Relaxed structures from a DFT study of S substituting for Si at the coincidence interface of C54 TiSi2(001) with bcc Ta(110)

They can include metastable forms and reference structures, such as a clean host or a free molecule. Learned potentials proposed many of the starting structures, and made any amorphous part.

A periodic cell (SSi71Ta60Ti36), relaxed in r2SCAN with the first 33 atoms held:
168
Lattice="7.1153 4.1324 0 -7.2 12.3972 0 -0.6965 -0.1469 22.2986" pbc="T T T"
Ta 2.035 4.507 18.835
Ta 0.564 1.54 19.219
Ta -2.115 6.433 19.221
Ta 0.659 7.025 19.24
Ta 3.507 7.469 19.218
Ta -0.79 9.544 19.167
Ta -2.353 11.867 19.162
Ta -3.794 14.383 19.241
Ta -1.022 14.981 19.207
Ta -0.773 4.052 19.287
Ta 4.842 4.965 19.277
Ta -3.633 8.828 19.296
Ta 0.491 12.584 19.294
Ta 2.095 10.055 19.424
Ta -5.242 11.346 19.424
Si 4.44 3.232 21.324
Si -0.367 5.791 21.334
Si -2.848 10.268 21.32
Si -0.292 11.151 21.319
Si 2.057 1.671 21.457
Si -0.278 2.968 21.527
Ti 2.036 4.512 21.451
Si 4.355 6.055 21.519
Si -3.042 7.256 21.472
Si 2.013 7.353 21.452
Si -0.079 14.169 21.454
Ti -0.282 0.277 21.595
Ti -2.762 4.611 21.595
Ti -0.439 8.493 21.567
Ti -2.695 12.928 21.564
Ti -5.122 8.642 21.68
Si 1.973 9.988 21.915
Si -5.097 11.433 21.916
Si 3.972 4.004 1.304
Si 1.479 5.327 1.296
Ti -0.868 6.707 1.33
Ti -0.878 15.019 1.309
Ti 1.568 2.581 1.397
Si -0.781 3.966 1.383
Si 6.231 5.367 1.365
Ti 3.882 6.749 1.392
Si 1.527 8.114 1.375
Si -0.935 9.445 1.363
Si -0.809 12.276 1.351
Si -3.275 13.617 1.376
Si -3.213 8.124 1.482
Si 3.899 9.456 1.517
Ti -3.166 10.844 1.528
Ti 1.42 10.879 1.515
Si -5.64 12.274 1.515
Si 1.459 13.598 1.464
Ti -0.861 2.596 3.543
Ti 3.899 2.623 3.514
Si 1.556 4.013 3.512
Si 6.308 3.998 3.493
Si -0.903 5.325 3.531
Si 3.829 5.327 3.496
Ti 1.503 6.714 3.498
Si -0.841 8.121 3.516
Ti -0.877 10.873 3.52
Si -0.921 13.624 3.476
Si 1.493 1.242 3.583
Ti -3.236 6.721 3.597
Si 3.915 8.109 3.587
Si 1.467 9.432 3.565
Si -3.275 9.46 3.629
Ti -5.625 10.864 3.586
Si -3.248 12.294 3.562
Si 1.542 12.265 3.588
Ti 5.071 4.686 5.622
Si 0.294 7.416 5.641
Si -6.886 11.598 5.634
Ti 0.285 12.941 5.643
Si -2.074 14.282 5.604
Si 0.361 1.947 5.707
Si -2.097 3.272 5.705
Si 2.662 3.283 5.671
Ti 0.326 4.656 5.683
Si -1.994 6.024 5.74
Si 2.711 6.082 5.662
Si -4.468 7.409 5.684
Ti -2.046 8.766 5.735
Ti 2.674 8.796 5.715
Si -4.413 10.209 5.71
Si 0.336 10.203 5.66
Si -2.109 11.555 5.675
Ti -4.474 12.94 5.684
Si 5.126 3.236 7.642
Si 0.247 6.132 7.713
Si 0.272 14.371 7.673
Si 2.734 1.938 7.825
Ti 2.537 4.707 7.817
Si 5.05 6.039 7.799
Ti -4.265 8.79 7.797
Ti 0.298 8.875 7.806
Si 2.72 10.232 7.825
Si -2.007 10.314 7.769
Si -4.477 11.573 7.85
Si 0.288 11.57 7.789
Ti -2.094 12.973 7.846
Ti 0.338 0.532 7.853
Si 0.207 3.259 7.898
Si -2.082 7.252 7.936
Si 2.58 7.401 7.869
Ti -2.137 4.62 7.951
Si 4.007 3.87 9.572
Si -5.667 9.591 9.587
Ti 1.424 2.31 9.945
Ti 0.949 7.014 9.926
Si 3.062 8.968 9.904
Ti 1.525 11.063 9.922
Ti -0.915 14.969 9.854
Ti 3.842 6.559 9.989
Ti -3.17 11.102 9.959
Si 6.092 5.195 10.086
Si -5.681 12.037 10.126
Si -0.655 12.406 10.076
Si -3.268 13.778 10.136
Si -0.873 3.814 10.194
Si -1.699 6.156 10.196
S -0.108 9.179 10.318
Si -3.547 8.586 10.387
Si 1.946 4.727 10.495
Ta 4.18 3.524 12.082
Ta -1.4 7.931 12.13
Ta -5.873 9.767 12.094
Ta -0.033 5.494 12.246
Ta 1.521 8.54 12.2
Ta -0.184 10.9 12.207
Ta -1.424 2.388 12.31
Ta -2.787 4.833 12.252
Ta -7.26 12.305 12.295
Ta -4.447 12.843 12.255
Ta -1.649 13.379 12.298
Ta -4.34 7.244 12.393
Ta 1.376 3.045 12.496
Ta 2.8 6.07 12.498
Ta -3.056 10.272 12.479
Ta 0.627 1.386 14.644
Ta -0.751 3.963 14.622
Ta 2.094 4.494 14.64
Ta 4.922 5.016 14.584
Ta -2.171 6.433 14.579
Ta 0.659 7.023 14.584
Ta -0.81 9.447 14.584
Ta 2.034 9.995 14.643
Ta -5.164 11.304 14.598
Ta -2.294 11.906 14.634
Ta 0.561 12.448 14.575
Ta -3.712 14.369 14.569
Ta -0.892 14.917 14.592
Ta 3.558 7.585 14.652
Ta -3.705 8.857 14.652
Ta -1.493 2.424 16.931
Ta 1.317 2.911 16.864
Ta 4.198 3.496 16.875
Ta -2.897 4.94 16.914
Ta -0.082 5.501 16.888
Ta 2.823 6.076 16.866
Ta -1.496 7.945 16.882
Ta 1.353 8.559 16.92
Ta -3.021 10.391 16.911
Ta -0.12 10.992 16.903
Ta -7.297 12.309 16.895
Ta -4.466 12.825 16.928
Ta -1.611 13.431 16.877
Ta -4.393 7.386 16.963
Ta -5.855 9.846 16.951

A periodic cell (SSi71Ta60Ti36), relaxed in r2SCAN with the first 33 atoms held:
168
Lattice="7.1153 4.1324 0 -7.2 12.3972 0 -0.6965 -0.1469 22.2986" pbc="T T T"
Ta 2.035 4.507 18.835
Ta 0.564 1.54 19.219
Ta -2.115 6.433 19.221
Ta 0.659 7.025 19.24
Ta 3.507 7.469 19.218
Ta -0.79 9.544 19.167
Ta -2.353 11.867 19.162
Ta -3.794 14.383 19.241
Ta -1.022 14.981 19.207
Ta -0.773 4.052 19.287
Ta 4.842 4.965 19.277
Ta -3.633 8.828 19.296
Ta 0.491 12.584 19.294
Ta 2.095 10.055 19.424
Ta -5.242 11.346 19.424
Si 4.44 3.232 21.324
Si -0.367 5.791 21.334
Si -2.848 10.268 21.32
Si -0.292 11.151 21.319
Si 2.057 1.671 21.457
Si -0.278 2.968 21.527
Ti 2.036 4.512 21.451
Si 4.355 6.055 21.519
Si -3.042 7.256 21.472
Si 2.013 7.353 21.452
Si -0.079 14.169 21.454
Ti -0.282 0.277 21.595
Ti -2.762 4.611 21.595
Ti -0.439 8.493 21.567
Ti -2.695 12.928 21.564
Ti -5.122 8.642 21.68
Si 1.973 9.988 21.915
Si -5.097 11.433 21.916
Si 3.983 3.994 1.294
Si 1.489 5.321 1.291
Ti -0.857 6.705 1.325
Ti -0.87 15.015 1.309
Ti 1.578 2.572 1.391
Si -0.771 3.96 1.375
Si 6.242 5.364 1.367
Ti 3.89 6.747 1.389
Si 1.537 8.114 1.371
Si -0.924 9.448 1.366
Si -0.8 12.271 1.352
Si -3.268 13.604 1.379
Si -3.202 8.126 1.476
Si 3.906 9.454 1.513
Ti -3.157 10.843 1.524
Ti 1.43 10.876 1.518
Si -5.632 12.267 1.517
Si 1.467 13.596 1.468
Ti -0.834 2.596 3.544
Ti 3.932 2.614 3.507
Si 1.589 4.004 3.489
Si 6.337 3.99 3.492
Si -0.884 5.326 3.514
Si 3.871 5.318 3.484
Ti 1.532 6.705 3.483
Si -0.819 8.114 3.504
Ti -0.85 10.866 3.53
Si -0.892 13.617 3.482
Si 1.527 1.235 3.582
Ti -3.215 6.719 3.588
Si 3.94 8.105 3.586
Si 1.5 9.425 3.568
Si -3.251 9.457 3.619
Ti -5.595 10.859 3.595
Si -3.202 12.28 3.577
Si 1.567 12.261 3.59
Si 2.691 3.262 5.649
Ti 0.355 4.632 5.633
Ti 5.097 4.678 5.622
Si 2.753 6.052 5.618
Si 0.332 7.424 5.612
Si -6.858 11.592 5.637
Ti 0.323 12.936 5.648
Si -2.044 14.27 5.607
Si 0.392 1.932 5.703
Si -2.07 3.274 5.721
Si -1.969 6.023 5.72
Si -4.417 7.416 5.692
Ti -2.002 8.792 5.706
Ti 2.72 8.791 5.723
Si -4.365 10.193 5.725
Si 0.391 10.21 5.665
Si -2.08 11.528 5.707
Ti -4.442 12.919 5.685
Si 5.149 3.231 7.647
Si 0.285 6.059 7.627
Si 0.303 14.37 7.671
Si 2.789 1.918 7.802
Ti 2.585 4.68 7.784
Si 5.093 6.026 7.798
Si 2.586 7.308 7.823
Si -1.961 7.353 7.789
Ti -4.25 8.775 7.827
Ti 0.404 8.856 7.792
Si 2.815 10.264 7.837
Si 0.349 11.572 7.807
Ti 0.375 0.52 7.855
Si 0.258 3.266 7.88
Si -1.895 10.205 7.902
Si -4.436 11.55 7.862
Ti -2.038 12.947 7.854
Ti -2.095 4.649 8.02
Si 4.002 3.857 9.572
Si -5.697 9.577 9.599
Si 2.646 8.742 9.812
Ti 1.508 2.287 9.91
Ti 0.62 6.992 9.873
Ti -0.888 14.982 9.858
Ti 3.849 6.538 9.959
Ti 1.586 11.041 9.966
Ti -3.11 11.081 9.96
Si 6.091 5.187 10.097
Si -5.641 12.032 10.132
Si -0.654 12.355 10.081
Si -3.217 13.763 10.131
Si -0.794 3.635 10.187
Si -0.625 9.453 10.184
Si 1.911 4.753 10.461
S -1.653 6.169 10.494
Si -3.644 8.646 10.483
Ta 4.131 3.537 12.08
Ta -5.855 9.844 12.111
Ta -2.933 4.844 12.152
Ta -1.494 7.905 12.236
Ta 1.31 8.586 12.174
Ta -1.499 2.398 12.323
Ta -0.072 5.46 12.312
Ta -0.209 10.98 12.274
Ta -7.27 12.335 12.298
Ta -4.447 12.892 12.264
Ta -1.642 13.432 12.294
Ta 1.304 3.056 12.433
Ta 2.724 6.124 12.462
Ta -4.427 7.308 12.497
Ta -3.016 10.313 12.486
Ta 0.598 1.418 14.637
Ta -0.807 3.965 14.62
Ta 2.052 4.5 14.619
Ta 4.873 5.036 14.57
Ta -2.236 6.42 14.582
Ta 0.608 7.027 14.588
Ta 3.497 7.597 14.622
Ta -0.857 9.457 14.618
Ta -5.185 11.35 14.607
Ta -2.318 11.95 14.648
Ta 0.543 12.487 14.605
Ta -3.736 14.408 14.566
Ta -0.913 14.953 14.599
Ta -3.734 8.9 14.683
Ta 1.969 9.992 14.663
Ta -1.513 2.434 16.926
Ta 1.297 2.925 16.864
Ta 4.177 3.516 16.87
Ta -2.929 4.937 16.909
Ta -0.111 5.496 16.886
Ta 2.795 6.085 16.854
Ta -1.528 7.943 16.899
Ta 1.323 8.556 16.921
Ta -3.036 10.407 16.924
Ta -0.14 11.002 16.923
Ta -7.314 12.33 16.897
Ta -4.477 12.846 16.925
Ta -1.618 13.454 16.883
Ta -4.417 7.392 16.978
Ta -5.864 9.871 16.964

A periodic cell (SSi71Ta60Ti36), relaxed in r2SCAN with the first 33 atoms held:
168
Lattice="7.1153 4.1324 0 -7.2 12.3972 0 -0.6965 -0.1469 22.2986" pbc="T T T"
Ta 2.035 4.507 18.835
Ta 0.564 1.54 19.219
Ta -2.115 6.433 19.221
Ta 0.659 7.025 19.24
Ta 3.507 7.469 19.218
Ta -0.79 9.544 19.167
Ta -2.353 11.867 19.162
Ta -3.794 14.383 19.241
Ta -1.022 14.981 19.207
Ta -0.773 4.052 19.287
Ta 4.842 4.965 19.277
Ta -3.633 8.828 19.296
Ta 0.491 12.584 19.294
Ta 2.095 10.055 19.424
Ta -5.242 11.346 19.424
Si 4.44 3.232 21.324
Si -0.367 5.791 21.334
Si -2.848 10.268 21.32
Si -0.292 11.151 21.319
Si 2.057 1.671 21.457
Si -0.278 2.968 21.527
Ti 2.036 4.512 21.451
Si 4.355 6.055 21.519
Si -3.042 7.256 21.472
Si 2.013 7.353 21.452
Si -0.079 14.169 21.454
Ti -0.282 0.277 21.595
Ti -2.762 4.611 21.595
Ti -0.439 8.493 21.567
Ti -2.695 12.928 21.564
Ti -5.122 8.642 21.68
Si 1.973 9.988 21.915
Si -5.097 11.433 21.916
Si 3.972 4.006 1.302
Si 1.479 5.327 1.294
Ti -0.868 6.71 1.335
Ti -0.878 15.022 1.306
Ti 1.569 2.579 1.392
Si -0.782 3.967 1.385
Si 6.231 5.371 1.364
Ti 3.883 6.751 1.392
Si 1.53 8.111 1.372
Si -0.934 9.447 1.363
Si -0.808 12.275 1.35
Si -3.274 13.622 1.368
Si -3.21 8.121 1.485
Si 3.898 9.459 1.52
Ti -3.162 10.837 1.521
Ti 1.421 10.879 1.517
Si -5.642 12.275 1.511
Si 1.457 13.595 1.463
Ti -0.862 2.598 3.548
Ti 3.897 2.623 3.511
Si 1.558 4.012 3.498
Si 6.302 4.003 3.489
Si -0.91 5.331 3.531
Si 3.829 5.326 3.493
Ti 1.498 6.712 3.496
Si -0.848 8.13 3.522
Ti -0.873 10.874 3.521
Si -3.264 12.306 3.529
Si -0.926 13.627 3.474
Si 1.491 1.242 3.579
Ti -3.236 6.723 3.61
Si 3.916 8.107 3.591
Si 1.475 9.421 3.557
Si -3.272 9.453 3.633
Ti -5.626 10.864 3.58
Si 1.552 12.267 3.591
Ti 5.063 4.682 5.627
Si 2.709 6.075 5.649
Si 0.289 7.438 5.628
Si 0.398 10.231 5.632
Si -6.888 11.606 5.624
Si -2.133 11.601 5.606
Ti 0.273 12.946 5.633
Si -2.073 14.31 5.616
Si 0.362 1.943 5.715
Si 2.652 3.275 5.662
Ti 0.324 4.638 5.651
Si -4.452 7.419 5.709
Si 5.012 7.4 5.717
Ti 2.683 8.799 5.721
Si -4.429 10.223 5.689
Ti -4.46 12.94 5.672
Si -1.989 6.018 5.765
Ti -2.04 8.803 5.79
Si 0.245 6.093 7.64
Si 5.115 3.241 7.658
Si 0.246 14.382 7.663
Si 2.741 1.93 7.822
Ti 2.526 4.697 7.807
Si 5.033 6.024 7.809
Ti -4.172 8.828 7.8
Ti 0.256 8.918 7.77
Si 2.738 10.234 7.83
S -1.941 10.257 7.802
Si -4.583 11.61 7.844
Si 0.45 11.648 7.769
Ti -2.07 12.907 7.828
Ti 0.329 0.523 7.861
Si 0.19 3.26 7.908
Si 2.532 7.372 7.862
Ti -2.165 4.616 7.991
Si -2.007 7.213 8.073
Si 3.952 3.835 9.581
Si -5.665 9.56 9.562
Ti -3.116 11.012 9.81
Ti 1.435 2.294 9.946
Ti 0.699 7.05 9.87
Si 2.795 8.843 9.9
Ti 1.523 11.034 9.938
Ti -0.9 14.978 9.851
Ti 3.808 6.536 9.98
Si 6.052 5.193 10.088
Si -5.62 12.015 10.13
Si -0.647 12.385 10.096
Si -3.233 13.718 10.107
Si -0.887 3.841 10.216
Si -1.859 6.191 10.329
Si -0.472 9.364 10.334
Si -3.527 8.554 10.394
Si 1.871 4.756 10.461
Ta 4.2 3.552 12.081
Ta -5.796 9.811 12.079
Ta -2.872 4.783 12.24
Ta 1.396 8.545 12.209
Ta -1.444 2.381 12.304
Ta -0.071 5.468 12.266
Ta -1.425 7.873 12.276
Ta -0.133 10.987 12.296
Ta -7.225 12.324 12.277
Ta -4.403 12.859 12.253
Ta -1.611 13.437 12.286
Ta -4.311 7.238 12.402
Ta -2.939 10.283 12.395
Ta 1.371 3.049 12.48
Ta 2.76 6.07 12.479
Ta 0.633 1.39 14.638
Ta -0.768 3.943 14.624
Ta 2.091 4.483 14.627
Ta 4.921 5.018 14.579
Ta -2.194 6.408 14.613
Ta 0.642 7.01 14.598
Ta 3.535 7.574 14.643
Ta -3.685 8.879 14.644
Ta -0.808 9.453 14.629
Ta -5.136 11.317 14.578
Ta -2.282 11.923 14.617
Ta 0.596 12.482 14.595
Ta -3.696 14.376 14.56
Ta -0.871 14.94 14.589
Ta 2.018 9.999 14.655
Ta -1.494 2.417 16.928
Ta 1.321 2.907 16.863
Ta 4.2 3.498 16.871
Ta -2.908 4.929 16.921
Ta -0.09 5.488 16.892
Ta 2.816 6.071 16.858
Ta -1.501 7.941 16.899
Ta 1.347 8.559 16.932
Ta -5.841 9.861 16.95
Ta -3.014 10.396 16.906
Ta -0.116 11.001 16.915
Ta -7.293 12.314 16.893
Ta -4.455 12.83 16.919
Ta -1.603 13.442 16.876
Ta -4.392 7.394 16.966

A periodic cell (SSi71Ta60Ti36), relaxed in r2SCAN with the first 33 atoms held:
168
Lattice="7.1153 4.1324 0 -7.2 12.3972 0 -0.6965 -0.1469 22.2986" pbc="T T T"
Ta 2.035 4.507 18.835
Ta 0.564 1.54 19.219
Ta -2.115 6.433 19.221
Ta 0.659 7.025 19.24
Ta 3.507 7.469 19.218
Ta -0.79 9.544 19.167
Ta -2.353 11.867 19.162
Ta -3.794 14.383 19.241
Ta -1.022 14.981 19.207
Ta -0.773 4.052 19.287
Ta 4.842 4.965 19.277
Ta -3.633 8.828 19.296
Ta 0.491 12.584 19.294
Ta 2.095 10.055 19.424
Ta -5.242 11.346 19.424
Si 4.44 3.232 21.324
Si -0.367 5.791 21.334
Si -2.848 10.268 21.32
Si -0.292 11.151 21.319
Si 2.057 1.671 21.457
Si -0.278 2.968 21.527
Ti 2.036 4.512 21.451
Si 4.355 6.055 21.519
Si -3.042 7.256 21.472
Si 2.013 7.353 21.452
Si -0.079 14.169 21.454
Ti -0.282 0.277 21.595
Ti -2.762 4.611 21.595
Ti -0.439 8.493 21.567
Ti -2.695 12.928 21.564
Ti -5.122 8.642 21.68
Si 1.973 9.988 21.915
Si -5.097 11.433 21.916
Si 3.97 3.947 1.3
Si 1.479 5.272 1.292
Ti -0.871 6.658 1.324
Ti -0.884 14.97 1.317
Ti 1.562 2.524 1.399
Si -0.784 3.912 1.376
Si 6.227 5.308 1.375
Ti 3.877 6.696 1.381
Si 1.523 8.067 1.36
Si -0.94 9.404 1.358
Si -0.814 12.237 1.353
Si -3.279 13.561 1.386
Si -3.221 8.08 1.48
Si 3.891 9.408 1.506
Ti -3.174 10.797 1.532
Ti 1.411 10.841 1.511
Si -5.647 12.217 1.526
Si 1.454 13.556 1.474
Ti -0.815 2.526 3.543
Ti 3.937 2.558 3.518
Si 1.595 3.945 3.507
Si 6.364 3.922 3.516
Si -0.873 5.267 3.52
Si 3.875 5.254 3.48
Ti 1.541 6.651 3.473
Si -0.831 8.058 3.497
Si 1.48 9.38 3.533
Ti -0.866 10.811 3.514
Si -0.897 13.556 3.498
Si 1.536 1.165 3.602
Ti -3.221 6.66 3.59
Si 3.956 8.032 3.553
Si -3.26 9.394 3.635
Ti -5.597 10.799 3.611
Si -3.213 12.228 3.589
Si 1.549 12.212 3.598
Ti 5.094 4.568 5.618
Si 2.728 5.968 5.632
Si 0.318 7.318 5.581
Ti 2.702 8.688 5.623
Si 0.355 10.129 5.628
Si -2.055 14.186 5.62
Si 0.39 1.814 5.725
Si 2.681 3.16 5.666
Ti 0.335 4.537 5.663
Si -1.997 5.926 5.713
Si -4.445 7.315 5.69
Si 5.047 7.292 5.681
Ti -2.017 8.677 5.733
Si -4.373 10.105 5.741
Si -2.085 11.432 5.698
Ti -4.448 12.814 5.73
Ti 0.312 12.851 5.689
Si 0.254 15.574 5.715
Si 0.31 6.006 7.652
Ti 0.345 8.76 7.703
Si 2.749 10.08 7.701
Si -1.972 15.514 7.663
Ti 2.584 4.585 7.777
Si 5.119 5.909 7.766
Si 2.615 7.279 7.755
Ti -4.32 8.663 7.825
Si 0.339 11.441 7.827
Ti -2.025 12.835 7.831
Si 0.43 14.181 7.84
Ti 0.404 0.394 7.909
Si 2.788 1.808 7.852
Si 0.251 3.164 7.909
Ti -2.098 4.526 7.89
Si -2.037 7.209 7.949
Si -1.942 10.111 7.87
Si -4.424 11.415 7.94
Si 3.975 3.692 9.548
Ti 0.774 7.107 9.834
Ti 3.875 6.417 9.852
Ti 1.648 10.496 9.894
Ti -0.87 14.882 9.918
Ti 1.48 2.219 9.966
Si -3.246 8.026 10.031
Si -5.536 9.098 9.975
Si -0.831 12.177 9.981
Si -0.863 3.749 10.146
Si 6.052 5.124 10.079
Si -1.637 6.068 10.125
Si -0.691 9.386 10.121
Ti -3.128 10.684 10.054
Si -3.207 13.53 10.09
Si -5.565 11.896 10.185
Si 1.912 4.734 10.421
S 2.65 8.296 10.543
Ta 4.156 3.686 12.052
Ta -2.989 5.024 12.216
Ta -0.142 5.591 12.224
Ta -1.638 8.003 12.156
Ta -0.241 11.052 12.217
Ta -1.516 2.47 12.272
Ta -4.5 7.578 12.301
Ta -5.889 10.093 12.254
Ta -7.272 12.451 12.294
Ta -4.481 13.027 12.291
Ta -1.634 13.497 12.287
Ta 1.281 3.169 12.427
Ta 2.665 6.263 12.354
Ta 1.09 8.705 12.363
Ta -3.074 10.516 12.657
Ta 4.834 5.129 14.542
Ta 0.565 1.517 14.638
Ta -0.85 4.044 14.584
Ta 2.022 4.595 14.595
Ta -2.271 6.503 14.576
Ta 0.563 7.079 14.59
Ta 3.45 7.677 14.608
Ta -0.883 9.527 14.603
Ta 1.972 10.129 14.637
Ta 0.51 12.581 14.616
Ta -3.759 14.515 14.572
Ta -0.932 15.049 14.607
Ta -3.778 8.939 14.669
Ta -5.208 11.458 14.654
Ta -2.314 12.054 14.659
Ta 2.77 6.128 16.847
Ta -1.536 2.479 16.91
Ta 1.267 2.978 16.859
Ta 4.162 3.564 16.862
Ta -2.951 4.973 16.9
Ta -0.127 5.53 16.88
Ta -1.547 7.974 16.899
Ta 1.308 8.595 16.924
Ta -3.036 10.444 16.941
Ta -0.138 11.033 16.925
Ta -7.33 12.378 16.904
Ta -4.494 12.895 16.945
Ta -1.627 13.499 16.893
Ta -4.427 7.429 16.968
Ta -5.876 9.917 16.984

A periodic cell (SSi71Ta60Ti36), relaxed in r2SCAN with the first 33 atoms held:
168
Lattice="7.1153 4.1324 0 -7.2 12.3972 0 -0.6965 -0.1469 22.2986" pbc="T T T"
Ta 2.035 4.507 18.835
Ta 0.564 1.54 19.219
Ta -2.115 6.433 19.221
Ta 0.659 7.025 19.24
Ta 3.507 7.469 19.218
Ta -0.79 9.544 19.167
Ta -2.353 11.867 19.162
Ta -3.794 14.383 19.241
Ta -1.022 14.981 19.207
Ta -0.773 4.052 19.287
Ta 4.842 4.965 19.277
Ta -3.633 8.828 19.296
Ta 0.491 12.584 19.294
Ta 2.095 10.055 19.424
Ta -5.242 11.346 19.424
Si 4.44 3.232 21.324
Si -0.367 5.791 21.334
Si -2.848 10.268 21.32
Si -0.292 11.151 21.319
Si 2.057 1.671 21.457
Si -0.278 2.968 21.527
Ti 2.036 4.512 21.451
Si 4.355 6.055 21.519
Si -3.042 7.256 21.472
Si 2.013 7.353 21.452
Si -0.079 14.169 21.454
Ti -0.282 0.277 21.595
Ti -2.762 4.611 21.595
Ti -0.439 8.493 21.567
Ti -2.695 12.928 21.564
Ti -5.122 8.642 21.68
Si 1.973 9.988 21.915
Si -5.097 11.433 21.916
Si 3.976 4 1.303
Si 1.484 5.322 1.294
Ti -0.863 6.708 1.329
Si -0.802 12.28 1.347
Ti -0.874 15.022 1.309
Ti 1.572 2.574 1.396
Si -0.776 3.964 1.383
Si 6.235 5.366 1.371
Ti 3.886 6.748 1.393
Si 1.531 8.109 1.369
Si -0.931 9.45 1.36
Si -3.273 13.613 1.38
Si -3.209 8.126 1.485
Si 3.903 9.457 1.518
Ti -3.16 10.847 1.532
Ti 1.426 10.88 1.513
Si -5.634 12.272 1.521
Si 1.465 13.603 1.466
Ti 3.914 2.618 3.521
Si 1.575 4.007 3.498
Si 6.319 3.999 3.501
Si -0.901 5.328 3.527
Si 3.85 5.323 3.498
Ti 1.516 6.708 3.487
Si -0.833 8.127 3.505
Si 1.501 9.424 3.547
Ti -0.869 10.876 3.516
Si -0.92 13.627 3.471
Si 1.508 1.236 3.594
Ti -0.847 2.598 3.551
Ti -3.217 6.72 3.605
Si 3.934 8.107 3.593
Si -3.258 9.459 3.635
Ti -5.614 10.862 3.598
Si -3.227 12.291 3.582
Si 1.558 12.261 3.581
Ti 0.335 4.636 5.643
Ti 5.078 4.683 5.638
Si 2.726 6.069 5.644
Si 0.305 7.421 5.606
Si 0.35 10.177 5.612
Ti 0.307 12.968 5.616
Si -2.061 14.278 5.624
Si 0.368 1.941 5.717
Si -2.09 3.273 5.725
Si 2.673 3.275 5.668
Si -4.441 7.42 5.684
Ti 2.696 8.796 5.72
Si -4.38 10.213 5.716
Si -2.089 11.546 5.705
Si -6.878 11.6 5.653
Ti -4.458 12.93 5.708
Si -1.976 6.032 5.78
Ti -2.023 8.776 5.75
Si 0.267 6.088 7.621
Si 0.408 11.524 7.624
Si 5.157 3.229 7.667
Si 0.336 14.369 7.689
Si 2.744 1.942 7.834
Ti 2.545 4.696 7.808
Si 5.054 6.031 7.821
Ti -4.279 8.78 7.799
Ti 0.372 8.865 7.771
Si -1.927 10.223 7.846
Si 2.75 10.267 7.833
Ti 0.359 0.535 7.87
Si 0.194 3.278 7.892
Si 2.572 7.357 7.855
Si -4.444 11.554 7.886
Ti -2.038 12.945 7.903
Ti -2.16 4.644 8.009
Si -2 7.33 8.028
Si 3.996 3.89 9.583
Si -5.529 9.713 9.633
Ti 1.404 2.34 9.941
Ti 0.686 7.005 9.854
Si 2.722 8.904 9.867
Ti 1.412 11.187 9.895
Ti -0.887 14.927 9.862
Ti 3.811 6.571 9.988
Ti -3.02 11.123 9.974
Si 6.08 5.197 10.09
Si -5.641 12.102 10.146
S -0.781 12.42 10.128
Si -3.341 13.827 10.145
Si -0.908 3.858 10.209
Si -0.586 9.327 10.203
Si -1.867 6.197 10.29
Si -3.458 8.549 10.33
Si 1.899 4.769 10.476
Ta 4.189 3.555 12.09
Ta -2.897 4.789 12.209
Ta -1.459 7.865 12.243
Ta 1.336 8.581 12.159
Ta -5.792 9.852 12.159
Ta -0.215 10.982 12.231
Ta -1.454 2.394 12.3
Ta -0.09 5.476 12.254
Ta -4.376 7.238 12.323
Ta -7.246 12.328 12.3
Ta -4.418 12.879 12.288
Ta -1.628 13.451 12.284
Ta 1.365 3.066 12.493
Ta 2.743 6.098 12.486
Ta -3.012 10.239 12.451
Ta 0.617 1.409 14.648
Ta -0.789 3.961 14.617
Ta 2.07 4.506 14.631
Ta 4.903 5.038 14.581
Ta -2.224 6.409 14.587
Ta 0.616 7.025 14.577
Ta 3.512 7.598 14.63
Ta -3.717 8.868 14.646
Ta -0.831 9.455 14.605
Ta 1.989 10.01 14.612
Ta -5.154 11.331 14.605
Ta -2.3 11.93 14.624
Ta 0.559 12.472 14.583
Ta -3.716 14.395 14.573
Ta -0.892 14.945 14.6
Ta -1.506 2.429 16.928
Ta 1.304 2.92 16.866
Ta 4.189 3.508 16.873
Ta -2.919 4.935 16.91
Ta -0.101 5.501 16.889
Ta 2.8 6.085 16.858
Ta -1.517 7.945 16.889
Ta 1.333 8.566 16.914
Ta -3.021 10.398 16.913
Ta -0.127 11.001 16.905
Ta -7.304 12.323 16.899
Ta -4.465 12.835 16.927
Ta -1.614 13.447 16.879
Ta -4.406 7.386 16.959
Ta -5.853 9.859 16.952
